Relaxed structures from a DFT study of Fe on Si's site in SiC (P63mc)

They can include metastable forms and reference structures, such as a clean host or a free molecule. Learned potentials proposed many of the starting structures, and made any amorphous part.

A periodic cell (C200FeSi199, charge +1, net moment 3 μB), relaxed in r2SCAN:
400
Lattice="15.3894 0 0 -7.6947 13.3276 0 0 0 20.1543" pbc="T T T"
Si 6.155 0 -0.002
Si 4.616 7.997 -0.001
Si 7.695 7.997 -0.001
Si 6.155 10.663 -0.001
C 13.85 2.636 1.847
C 0.026 5.346 1.847
C 12.285 5.346 1.847
C 3.079 0 1.889
C 6.155 0 1.889
C 9.232 0 1.889
C 12.315 0.003 1.886
C 15.385 0.003 1.886
C 1.543 2.663 1.887
C 4.617 2.665 1.889
C 7.694 2.665 1.889
C 10.768 2.663 1.887
C 3.073 5.333 1.886
C 6.155 5.333 1.888
C 9.238 5.333 1.886
C -1.539 8.002 1.887
C 1.538 7.992 1.886
C 4.616 7.996 1.889
C 7.695 7.996 1.889
C 10.773 7.992 1.886
C -3.078 10.663 1.889
C 0 10.663 1.889
C 3.079 10.661 1.888
C 6.155 10.664 1.889
C 9.232 10.661 1.888
Si 0.022 1.779 2.537
Si 3.086 1.772 2.523
Si 6.155 1.775 2.522
Si 9.225 1.772 2.523
Si 12.289 1.779 2.537
Fe -1.539 4.443 2.53
Si 1.548 4.422 2.537
Si 4.619 4.437 2.525
Si 7.692 4.437 2.525
Si 10.763 4.422 2.537
Si -3.065 7.127 2.537
Si -0.013 7.127 2.537
Si 3.079 7.109 2.525
Si 6.155 7.109 2.522
Si 9.232 7.109 2.525
Si -4.613 9.779 2.525
Si -1.539 9.783 2.523
Si 1.534 9.779 2.525
Si 4.617 9.773 2.522
Si 7.694 9.773 2.522
Si -6.15 12.441 2.525
Si -3.077 12.44 2.522
Si -0.002 12.44 2.522
Si 3.071 12.441 2.525
Si 6.155 12.438 2.525
C 0.001 1.777 4.421
C 3.077 1.777 4.417
C 6.155 1.777 4.416
C 9.234 1.777 4.417
C 12.31 1.777 4.421
C 1.539 4.442 4.421
C 4.617 4.442 4.416
C 7.694 4.442 4.416
C 10.772 4.442 4.421
C -3.078 7.109 4.421
C -0.001 7.109 4.421
C 3.077 7.108 4.417
C 6.155 7.108 4.416
C 9.234 7.108 4.417
C -4.617 9.774 4.416
C -1.539 9.774 4.417
C 1.538 9.774 4.416
C 4.617 9.774 4.416
C 7.694 9.774 4.416
C -6.156 12.44 4.416
C -3.078 12.439 4.416
C 0 12.439 4.416
C 3.077 12.44 4.416
C 6.155 12.44 4.417
C -1.539 4.443 4.473
Si 3.079 0 5.043
Si 6.155 0 5.042
Si 9.232 0 5.043
Si 1.542 2.664 5.049
Si 4.618 2.665 5.043
Si 7.693 2.665 5.043
Si 10.769 2.664 5.049
Si 3.082 5.333 5.045
Si 6.155 5.332 5.042
Si 9.229 5.333 5.045
Si -1.539 8.001 5.049
Si 1.543 7.999 5.045
Si 4.618 7.998 5.042
Si 7.693 7.998 5.042
Si 10.768 7.999 5.045
Si -6.157 10.662 5.042
Si -3.078 10.664 5.043
Si 0 10.664 5.043
Si 3.079 10.662 5.042
Si 6.155 10.661 5.042
Si 4.616 13.323 5.045
Si 7.695 13.323 5.045
Si 13.85 2.656 5.054
Si 0.008 5.336 5.054
Si 12.303 5.336 5.054
C 0 -0.001 6.93
C 3.078 0 6.929
C 6.155 0 6.929
C 9.233 0 6.929
C 12.311 -0.001 6.93
C 1.539 2.665 6.932
C 4.617 2.666 6.929
C 7.694 2.666 6.929
C 10.772 2.665 6.932
C 13.85 2.661 6.937
C 0.004 5.334 6.937
C 3.078 5.331 6.93
C 6.155 5.331 6.928
C 9.233 5.331 6.93
C 12.307 5.334 6.937
C -4.618 7.997 6.93
C -1.539 7.997 6.932
C 1.539 7.997 6.93
C 4.617 7.997 6.929
C 7.694 7.997 6.929
C -6.156 10.662 6.928
C -3.078 10.663 6.929
C 0 10.663 6.929
C 3.077 10.662 6.928
C 6.155 10.662 6.929
Si 1.54 0.887 7.563
Si 4.617 0.888 7.561
Si 7.694 0.888 7.561
Si 10.771 0.887 7.563
Si 13.85 0.884 7.566
Si 0.001 3.554 7.565
Si 3.079 3.554 7.563
Si 6.155 3.554 7.561
Si 9.232 3.554 7.563
Si 12.31 3.554 7.565
Si -1.539 6.221 7.565
Si 1.543 6.222 7.566
Si 4.618 6.22 7.561
Si 7.693 6.22 7.561
Si 10.768 6.222 7.566
Si -3.079 8.887 7.563
Si 0.001 8.887 7.563
Si 3.079 8.886 7.561
Si 6.155 8.885 7.561
Si 9.232 8.886 7.561
Si 4.616 11.549 7.561
Si 7.695 11.549 7.561
Si -4.617 11.551 7.561
Si -1.539 11.551 7.561
Si 1.539 11.551 7.561
C 1.539 0.888 9.455
C 4.617 0.889 9.455
C 7.694 0.889 9.455
C 10.772 0.888 9.455
C 13.85 0.887 9.457
C 0 3.554 9.456
C 3.078 3.554 9.455
C 6.155 3.554 9.455
C 9.233 3.554 9.455
C 12.311 3.554 9.456
C -1.539 6.22 9.456
C 1.54 6.221 9.457
C 4.617 6.22 9.455
C 7.694 6.22 9.455
C 10.771 6.221 9.457
C -3.079 8.886 9.455
C 0 8.886 9.455
C 3.078 8.886 9.455
C 6.155 8.885 9.455
C 9.233 8.886 9.455
C -4.617 11.551 9.455
C -1.539 11.551 9.455
C 1.539 11.551 9.455
C 4.616 11.55 9.455
C 7.694 11.55 9.455
Si 0 -0.001 10.079
Si 3.078 0 10.078
Si 6.155 0 10.078
Si 9.233 0 10.078
Si 12.311 -0.001 10.079
Si -1.539 2.665 10.079
Si 1.539 2.665 10.079
Si 4.617 2.666 10.078
Si 7.694 2.666 10.078
Si 10.772 2.665 10.079
Si -3.079 5.332 10.079
Si 0 5.332 10.079
Si 3.079 5.331 10.079
Si 6.155 5.331 10.078
Si 9.232 5.331 10.079
Si -4.618 7.998 10.079
Si -1.539 7.998 10.079
Si 1.539 7.998 10.079
Si 4.617 7.997 10.078
Si 7.694 7.997 10.078
Si -6.156 10.662 10.078
Si -3.078 10.663 10.078
Si 0 10.663 10.078
Si 3.078 10.662 10.078
Si 6.155 10.662 10.078
C 0 0 11.967
C 3.078 0 11.966
C 6.155 0 11.967
C 9.233 0 11.966
C 12.311 0 11.967
C -1.539 2.665 11.966
C 1.539 2.665 11.966
C 4.617 2.666 11.966
C 7.694 2.666 11.966
C 10.772 2.665 11.966
C -3.079 5.332 11.966
C 0 5.332 11.966
C 3.078 5.331 11.967
C 6.155 5.331 11.967
C 9.233 5.331 11.967
C -4.618 7.997 11.967
C -1.539 7.997 11.966
C 1.539 7.997 11.967
C 4.617 7.997 11.967
C 7.694 7.997 11.967
C -6.156 10.662 11.967
C -3.078 10.663 11.966
C 0 10.663 11.966
C 3.078 10.662 11.967
C 6.155 10.662 11.967
Si 0 1.777 12.595
Si 3.078 1.777 12.596
Si 6.155 1.777 12.596
Si 9.232 1.777 12.596
Si 12.311 1.777 12.595
Si -1.539 4.443 12.594
Si 1.539 4.443 12.595
Si 4.617 4.442 12.596
Si 7.694 4.442 12.596
Si 10.771 4.443 12.595
Si -3.078 7.109 12.595
Si 0 7.109 12.595
Si 3.078 7.109 12.596
Si 6.155 7.108 12.597
Si 9.233 7.109 12.596
Si -4.617 9.775 12.596
Si -1.539 9.775 12.596
Si 1.539 9.775 12.596
Si 4.617 9.774 12.597
Si 7.694 9.774 12.597
Si -6.155 12.439 12.596
Si -3.078 12.439 12.596
Si -0.001 12.439 12.596
Si 3.077 12.439 12.596
Si 6.155 12.439 12.596
C 0 1.777 14.49
C 3.079 1.777 14.491
C 6.155 1.777 14.492
C 9.232 1.777 14.491
C 12.311 1.777 14.49
C -1.539 4.443 14.489
C 1.539 4.442 14.49
C 4.617 4.442 14.492
C 7.694 4.442 14.492
C 10.771 4.442 14.49
C -3.078 7.109 14.49
C 0 7.109 14.49
C 3.078 7.108 14.492
C 6.155 7.108 14.493
C 9.233 7.108 14.492
C -4.617 9.775 14.492
C -1.539 9.775 14.491
C 1.539 9.775 14.492
C 4.617 9.774 14.493
C 7.694 9.774 14.493
C -6.155 12.439 14.492
C -3.078 12.439 14.492
C -0.001 12.439 14.492
C 3.077 12.439 14.492
C 6.155 12.439 14.492
Si 0 -0.001 15.111
Si 3.078 0 15.113
Si 6.155 0 15.114
Si 9.233 0 15.113
Si 12.31 -0.001 15.111
Si -1.539 2.665 15.107
Si 1.54 2.665 15.109
Si 4.617 2.665 15.113
Si 7.694 2.665 15.113
Si 10.771 2.665 15.109
Si -3.079 5.332 15.107
Si 0 5.332 15.107
Si 3.079 5.331 15.111
Si 6.155 5.331 15.114
Si 9.232 5.331 15.111
Si -4.617 7.998 15.111
Si -1.539 7.999 15.109
Si 1.539 7.998 15.111
Si 4.617 7.997 15.114
Si 7.694 7.997 15.114
Si -6.156 10.662 15.114
Si -3.078 10.663 15.113
Si 0 10.663 15.113
Si 3.078 10.662 15.114
Si 6.155 10.662 15.114
C 0.001 -0.001 17.002
C 3.078 0 17.004
C 6.155 0 17.005
C 9.233 0 17.004
C 12.31 -0.001 17.002
C -1.539 2.665 16.998
C 1.541 2.664 17
C 4.617 2.665 17.004
C 7.694 2.665 17.004
C 10.77 2.664 17
C -3.079 5.332 16.998
C 0 5.332 16.998
C 3.079 5.331 17.002
C 6.155 5.331 17.005
C 9.232 5.331 17.002
C -4.617 7.998 17.002
C -1.539 7.999 17
C 1.539 7.998 17.002
C 4.617 7.997 17.005
C 7.694 7.997 17.005
C -6.156 10.662 17.005
C -3.078 10.663 17.004
C 0 10.663 17.004
C 3.078 10.662 17.005
C 6.155 10.662 17.005
Si 1.54 0.888 17.63
Si 4.617 0.888 17.633
Si 7.694 0.888 17.633
Si 10.771 0.888 17.63
Si 13.85 0.886 17.622
Si 0.003 3.552 17.617
Si 3.079 3.554 17.63
Si 6.155 3.554 17.633
Si 9.232 3.554 17.63
Si 12.308 3.552 17.617
Si -1.539 6.224 17.617
Si 1.541 6.221 17.622
Si 4.617 6.22 17.632
Si 7.694 6.22 17.632
Si 10.77 6.221 17.622
Si -3.078 8.887 17.63
Si 0 8.887 17.63
Si 3.078 8.886 17.632
Si 6.155 8.885 17.634
Si 9.233 8.886 17.632
Si -4.617 11.551 17.633
Si -1.539 11.551 17.633
Si 1.538 11.551 17.633
Si 4.617 11.55 17.632
Si 7.694 11.55 17.632
C 1.539 0.889 19.529
C 4.617 0.889 19.531
C 7.694 0.889 19.531
C 10.772 0.889 19.529
C 13.85 0.885 19.521
C 0.003 3.552 19.516
C 3.077 3.554 19.529
C 6.155 3.554 19.531
C 9.234 3.554 19.529
C 12.308 3.552 19.516
C -1.539 6.224 19.516
C 1.542 6.222 19.521
C 4.616 6.22 19.531
C 7.695 6.22 19.531
C 10.769 6.222 19.521
C -3.078 8.885 19.529
C -0.001 8.885 19.529
C 3.077 8.885 19.531
C 6.155 8.885 19.532
C 9.234 8.885 19.531
C -4.617 11.551 19.531
C -1.539 11.551 19.531
C 1.538 11.551 19.531
C 4.617 11.552 19.531
C 7.694 11.552 19.531
Si 0.001 0.001 20.147
Si 12.31 0.001 20.147
Si -1.539 2.671 20.113
Si 1.542 2.664 20.146
Si 10.769 2.664 20.146
Si -3.073 5.328 20.113
Si -0.005 5.328 20.113
Si 3.077 5.33 20.147
Si 9.234 5.33 20.147
Si -4.615 7.997 20.147
Si -1.539 8.001 20.146
Si 1.537 7.997 20.147
Si 3.079 0 20.152
Si 9.232 0 20.152
Si 4.618 2.665 20.152
Si 7.693 2.665 20.152
Si 6.155 5.33 20.151
Si -6.155 10.663 20.151
Si -3.078 10.664 20.152
Si -0.001 10.664 20.152
Si 3.077 10.663 20.151

A periodic cell (C200FeSi199, net moment 4 μB), relaxed in r2SCAN:
400
Lattice="15.3894 0 0 -7.6947 13.3276 0 0 0 20.1543" pbc="T T T"
Si 10.774 2.664 0
Si 13.849 2.664 0
Si -3.078 5.331 -0.001
Si -0.004 5.331 0
Si 9.237 5.331 0
Si -4.617 7.997 -0.001
Si -1.54 7.997 -0.001
Si 1.538 7.992 -0.002
Si 4.616 7.987 0.003
Si 7.695 7.992 -0.002
Si -3.078 10.663 -0.001
Si 0 10.661 -0.002
Si 3.078 10.658 0
Si 6.155 10.658 0
Si 9.233 10.661 -0.002
Si 1.54 13.325 -0.001
Si 4.616 13.325 0
Si 7.693 13.325 -0.001
C 4.617 2.607 1.828
C 3.077 0.002 1.885
C 6.156 0.002 1.885
C 1.526 2.665 1.887
C 7.707 2.665 1.887
C 10.776 2.663 1.889
C 13.846 2.663 1.889
C -3.078 5.332 1.889
C -0.023 5.33 1.89
C 2.989 5.339 1.864
C 6.244 5.339 1.864
C 9.256 5.33 1.89
C -4.615 7.999 1.889
C -1.541 7.999 1.889
C 1.534 7.995 1.889
C 4.616 7.983 1.894
C 7.699 7.995 1.889
C -6.155 10.662 1.888
C -3.078 10.667 1.888
C -0.001 10.662 1.888
C 3.079 10.657 1.89
C 6.154 10.657 1.89
C 1.542 13.325 1.889
C 4.616 13.324 1.889
C 7.691 13.325 1.889
Si -0.008 1.774 2.52
Si 3.061 1.789 2.52
Si 6.172 1.789 2.52
Si 9.241 1.774 2.52
Si 12.311 1.773 2.52
Si -1.548 4.441 2.521
Si 1.513 4.441 2.526
Fe 4.616 4.445 2.517
Si 7.72 4.441 2.526
Si 10.781 4.441 2.521
Si -3.078 7.109 2.52
Si -0.006 7.106 2.521
Si 3.075 7.099 2.532
Si 6.157 7.099 2.532
Si 9.239 7.106 2.521
Si -4.616 9.775 2.52
Si -1.541 9.775 2.52
Si 1.539 9.773 2.522
Si 4.616 9.766 2.522
Si 7.693 9.773 2.522
Si -6.16 12.441 2.521
Si -3.078 12.444 2.52
Si 0.004 12.441 2.521
Si 3.079 12.435 2.52
Si 6.154 12.435 2.52
C -0.002 1.777 4.416
C 3.078 1.785 4.412
C 6.155 1.785 4.412
C 9.235 1.777 4.416
C 12.311 1.776 4.416
C -1.542 4.443 4.417
C 1.531 4.445 4.42
C 7.702 4.445 4.42
C 10.775 4.443 4.417
C -3.078 7.109 4.416
C -0.003 7.109 4.417
C 3.073 7.111 4.422
C 6.16 7.111 4.422
C 9.236 7.109 4.417
C -4.616 9.776 4.415
C -1.54 9.776 4.415
C 1.537 9.776 4.416
C 4.616 9.772 4.417
C 7.696 9.776 4.416
C -6.156 12.442 4.415
C -3.078 12.444 4.414
C -0.001 12.442 4.415
C 3.078 12.438 4.416
C 6.155 12.438 4.416
C 4.616 4.471 4.494
Si -0.001 0.001 5.039
Si 3.078 0.006 5.037
Si 6.155 0.006 5.037
Si 9.234 0.001 5.039
Si 12.311 -0.001 5.039
Si -1.54 2.666 5.04
Si 1.536 2.67 5.04
Si 4.616 2.678 5.039
Si 7.697 2.67 5.04
Si 10.773 2.666 5.04
Si -3.078 5.332 5.041
Si -0.004 5.333 5.042
Si 9.237 5.333 5.042
Si -4.616 7.999 5.039
Si -1.54 7.999 5.039
Si 1.535 7.999 5.042
Si 4.616 7.995 5.043
Si 7.698 7.998 5.042
Si -6.155 10.665 5.039
Si -3.078 10.666 5.038
Si -0.002 10.665 5.039
Si 3.078 10.661 5.04
Si 6.155 10.661 5.04
Si 3.071 5.335 5.051
Si 6.161 5.335 5.051
C -0.001 0.001 6.928
C 3.077 0.004 6.926
C 6.155 0.004 6.926
C 9.234 0.001 6.928
C 12.311 0 6.928
C -1.54 2.667 6.929
C 1.538 2.668 6.929
C 4.616 2.667 6.932
C 7.695 2.668 6.929
C 10.773 2.667 6.929
C -3.078 5.333 6.93
C -0.003 5.334 6.932
C 3.068 5.338 6.942
C 6.165 5.338 6.942
C 9.236 5.334 6.931
C -4.616 7.999 6.929
C -1.54 7.999 6.929
C 1.536 8 6.931
C 4.616 7.997 6.931
C 7.697 8 6.931
C -6.156 10.665 6.928
C -3.078 10.665 6.927
C -0.001 10.665 6.928
C 3.077 10.663 6.929
C 6.155 10.663 6.929
Si 1.538 0.891 7.558
Si 4.616 0.891 7.559
Si 7.695 0.891 7.558
Si 10.773 0.89 7.559
Si 13.85 0.89 7.559
Si -0.001 3.556 7.559
Si 3.076 3.558 7.561
Si 6.157 3.558 7.561
Si 9.234 3.556 7.559
Si 12.311 3.556 7.559
Si -1.541 6.222 7.56
Si 1.534 6.224 7.566
Si 4.616 6.22 7.562
Si 7.699 6.224 7.566
Si 10.774 6.222 7.56
Si -3.078 8.888 7.559
Si -0.002 8.888 7.559
Si 3.077 8.886 7.56
Si 6.156 8.886 7.56
Si 9.234 8.888 7.559
Si -4.617 11.554 7.557
Si -1.539 11.554 7.557
Si 1.539 11.552 7.558
Si 4.616 11.551 7.559
Si 7.694 11.552 7.558
C 1.538 0.89 9.454
C 4.616 0.889 9.455
C 7.695 0.89 9.454
C 10.772 0.889 9.454
C 13.85 0.889 9.454
C -0.001 3.556 9.455
C 3.077 3.555 9.456
C 6.156 3.555 9.456
C 9.234 3.556 9.455
C 12.311 3.555 9.454
C -1.54 6.222 9.456
C 1.535 6.223 9.46
C 4.616 6.221 9.457
C 7.698 6.223 9.46
C 10.773 6.222 9.456
C -3.078 8.887 9.454
C -0.001 8.887 9.455
C 3.077 8.886 9.455
C 6.156 8.886 9.455
C 9.234 8.887 9.455
C -4.617 11.553 9.453
C -1.539 11.553 9.453
C 1.539 11.552 9.454
C 4.616 11.551 9.454
C 7.694 11.552 9.454
Si -0.001 0.001 10.076
Si 3.077 0.001 10.076
Si 6.156 0.001 10.076
Si 9.233 0.001 10.076
Si 12.311 0.001 10.077
Si -1.54 2.667 10.077
Si 1.538 2.667 10.077
Si 4.616 2.667 10.077
Si 7.695 2.667 10.077
Si 10.772 2.667 10.077
Si -3.078 5.332 10.078
Si -0.002 5.333 10.079
Si 3.076 5.333 10.078
Si 6.156 5.333 10.078
Si 9.235 5.333 10.079
Si -4.617 7.998 10.078
Si -1.54 7.998 10.078
Si 1.537 7.999 10.079
Si 4.616 7.997 10.078
Si 7.696 7.999 10.079
Si -6.156 10.664 10.077
Si -3.078 10.664 10.076
Si -0.001 10.664 10.077
Si 3.077 10.663 10.077
Si 6.155 10.663 10.077
C -0.001 0 11.966
C 3.077 0.001 11.965
C 6.156 0.001 11.965
C 9.234 0 11.966
C 12.311 0 11.966
C -1.54 2.666 11.966
C 1.538 2.666 11.966
C 4.616 2.666 11.966
C 7.695 2.666 11.966
C 10.773 2.666 11.966
C -3.078 5.332 11.967
C -0.001 5.331 11.968
C 3.077 5.332 11.967
C 6.156 5.332 11.967
C 9.234 5.331 11.968
C -4.617 7.998 11.967
C -1.54 7.998 11.967
C 1.538 7.998 11.968
C 4.616 7.997 11.967
C 7.695 7.998 11.968
C -6.156 10.663 11.966
C -3.078 10.663 11.965
C 0 10.663 11.966
C 3.078 10.663 11.967
C 6.155 10.663 11.967
Si -0.001 1.777 12.596
Si 3.077 1.778 12.595
Si 6.156 1.778 12.595
Si 9.234 1.777 12.596
Si 12.311 1.777 12.596
Si -1.54 4.442 12.597
Si 1.538 4.443 12.596
Si 4.616 4.443 12.596
Si 7.695 4.443 12.596
Si 10.773 4.442 12.597
Si -3.078 7.109 12.597
Si -0.001 7.109 12.597
Si 3.077 7.109 12.597
Si 6.156 7.109 12.597
Si 9.234 7.109 12.597
Si -4.617 9.774 12.596
Si -1.539 9.774 12.596
Si 1.538 9.775 12.597
Si 4.616 9.774 12.597
Si 7.694 9.775 12.597
Si -6.157 12.44 12.595
Si -3.078 12.44 12.595
Si 0 12.44 12.595
Si 3.078 12.439 12.596
Si 6.155 12.439 12.596
C -0.001 1.776 14.491
C 3.077 1.777 14.49
C 6.156 1.777 14.49
C 9.234 1.776 14.491
C 12.311 1.776 14.492
C -1.54 4.442 14.492
C 1.538 4.442 14.491
C 4.616 4.443 14.49
C 7.695 4.442 14.491
C 10.773 4.442 14.492
C -3.078 7.108 14.492
C -0.001 7.108 14.492
C 3.077 7.108 14.492
C 6.155 7.108 14.492
C 9.234 7.108 14.492
C -4.617 9.774 14.492
C -1.539 9.774 14.492
C 1.539 9.774 14.492
C 4.616 9.773 14.493
C 7.694 9.774 14.492
C -6.157 12.439 14.49
C -3.078 12.439 14.49
C 0.001 12.439 14.491
C 3.078 12.438 14.492
C 6.155 12.438 14.492
Si 3.076 -0.001 15.111
Si 6.157 -0.001 15.111
Si 9.234 -0.001 15.114
Si 12.311 -0.001 15.115
Si 15.388 -0.001 15.114
Si -1.54 2.665 15.115
Si 1.537 2.665 15.112
Si 4.616 2.665 15.111
Si 7.696 2.665 15.112
Si 10.773 2.665 15.115
Si -3.078 5.331 15.115
Si -0.001 5.33 15.114
Si 3.077 5.331 15.113
Si 6.155 5.331 15.113
Si 9.234 5.33 15.114
Si -4.617 7.997 15.115
Si -1.539 7.997 15.115
Si 1.538 7.997 15.114
Si 4.616 7.996 15.116
Si 7.694 7.997 15.114
Si -6.156 10.662 15.114
Si -3.078 10.662 15.114
Si 0 10.662 15.114
Si 3.078 10.661 15.116
Si 6.155 10.661 15.116
C 1.536 2.664 17
C 4.616 2.664 16.999
C 7.697 2.664 17
C 10.773 2.664 17.004
C 13.849 2.664 17.004
C -3.078 5.33 17.004
C -0.002 5.33 17.002
C 3.077 5.33 17.002
C 6.156 5.33 17.002
C 9.235 5.33 17.002
C -4.617 7.996 17.004
C -1.54 7.996 17.004
C 1.538 7.997 17.003
C 4.616 7.994 17.006
C 7.694 7.997 17.003
C -6.157 10.661 17.004
C -3.078 10.662 17.003
C 0 10.661 17.004
C 3.078 10.66 17.005
C 6.155 10.66 17.005
C -4.619 13.326 16.999
C -1.537 13.326 16.999
C 1.54 13.326 17.004
C 4.616 13.326 17.005
C 7.693 13.326 17.004
Si 1.537 0.887 17.632
Si 4.616 0.883 17.622
Si 7.696 0.887 17.632
Si 10.773 0.887 17.635
Si 13.85 0.887 17.635
Si -0.002 3.553 17.633
Si 3.074 3.552 17.626
Si 6.159 3.552 17.626
Si 9.235 3.553 17.633
Si 12.311 3.553 17.635
Si -1.54 6.219 17.634
Si 1.536 6.219 17.63
Si 4.616 6.216 17.636
Si 7.697 6.219 17.63
Si 10.773 6.219 17.634
Si -3.078 8.885 17.634
Si 0 8.884 17.634
Si 3.078 8.882 17.636
Si 6.155 8.882 17.636
Si 9.233 8.884 17.634
Si -4.618 11.55 17.633
Si -1.539 11.55 17.633
Si 1.539 11.549 17.635
Si 4.616 11.549 17.636
Si 7.694 11.549 17.635
C 1.537 0.887 19.529
C 4.616 0.878 19.513
C 7.696 0.887 19.529
C 10.773 0.887 19.531
C 13.849 0.887 19.531
C 3.072 3.548 19.519
C 6.161 3.548 19.519
C -0.003 3.553 19.529
C 9.236 3.553 19.529
C 12.311 3.554 19.53
C -1.541 6.22 19.529
C 1.532 6.219 19.521
C 4.616 6.21 19.534
C 7.701 6.219 19.521
C 10.774 6.22 19.529
C -3.078 8.886 19.53
C 0 8.884 19.53
C 3.079 8.88 19.533
C 6.154 8.88 19.533
C 9.233 8.884 19.53
C -4.618 11.55 19.529
C -1.538 11.55 19.529
C 1.54 11.548 19.531
C 4.616 11.547 19.532
C 7.693 11.548 19.531
Si 3.077 0 20.148
Si 6.156 0 20.148
Si 4.616 2.662 20.119
Si 3.071 5.321 20.148
Si 6.162 5.321 20.148
Si 1.535 2.664 20.151
Si 7.698 2.664 20.151
